Relaxed point defects in BTc3Al5 (Cmcm)

Each is one defect in a periodic cell, named by the atoms that it adds and removes. Nearby atoms may have rearranged, and its site needn't be the most stable one. Unless it was free, the lattice is the bulk crystal's, which may come from another functional.

One interstitial H atom (Al40B8HTc24, net moment 1.1 μB), relaxed in r2SCAN with the lattice free:
73
Lattice="0 0 6.3826 6.2182 0 3.1913 13.9909 23.9841 0" pbc="T T T"
Al 3.086 2.791 0.779
Al 6.201 8.493 0.776
Tc 9.324 14.114 0.779
Al 12.434 19.737 0.797
Al 7.77 6.927 2.324
Tc 1.55 1.243 2.407
Tc 4.66 1.232 2.372
Al 4.66 4.275 2.376
Al 4.66 6.923 2.376
Tc 7.769 9.844 2.371
Al 7.751 12.811 2.375
Al 10.898 12.797 2.373
Al 10.807 15.476 2.374
Tc 10.859 18.485 2.375
Tc 14.006 18.485 2.374
Al 13.998 21.207 2.374
B 13.988 23.528 2.376
B 17.095 23.526 2.375
Al 12.432 17.032 3.804
B 3.107 0.473 3.972
B 6.215 0.478 3.971
Al 3.127 2.791 3.97
Al 6.235 2.791 3.97
Tc 6.256 5.546 3.97
Tc 9.285 5.547 3.97
Al 6.225 8.48 3.973
Al 9.315 8.487 3.97
Al 9.323 11.2 3.97
Al 12.432 11.182 3.974
Tc 9.324 14.115 3.97
Tc 12.432 14.184 3.968
Al 15.542 17.094 3.97
Al 12.432 19.738 3.952
Al 15.542 19.745 3.97
Tc 15.543 22.753 3.97
Tc 18.651 22.764 4
Tc 1.551 1.243 5.533
Tc 4.66 1.253 5.568
Al 4.66 4.271 5.564
Al 7.77 4.265 5.608
Al 4.66 6.921 5.564
Al 7.77 6.926 5.616
Tc 7.77 9.849 5.569
Tc 10.879 9.843 5.566
Al 7.749 12.797 5.566
Al 10.896 12.811 5.567
Al 10.86 15.52 5.567
Al 14.006 15.52 5.564
H 12.433 17.552 5.566
Tc 10.885 18.446 5.566
Tc 13.981 18.447 5.566
Al 13.969 21.211 5.566
Al 17.086 21.207 5.566
B 13.988 23.526 5.565
B 17.095 23.528 5.565
Tc 18.652 22.762 7.131
B 3.106 0.477 7.16
B 6.214 0.473 7.16
Al 6.194 2.792 7.162
Tc 6.194 5.532 7.161
Tc 9.343 5.533 7.161
Al 9.336 8.5 7.162
Al 9.324 11.205 7.161
Al 12.434 11.177 7.158
Tc 12.434 14.186 7.164
Al 15.542 17.092 7.162
Al 15.542 19.741 7.162
Tc 15.542 22.776 7.161
Al 12.433 17.031 7.328
Al 7.769 4.265 8.715
Tc 10.878 9.848 8.757
Al 14.059 15.476 8.759
Al 17.115 21.211 8.757
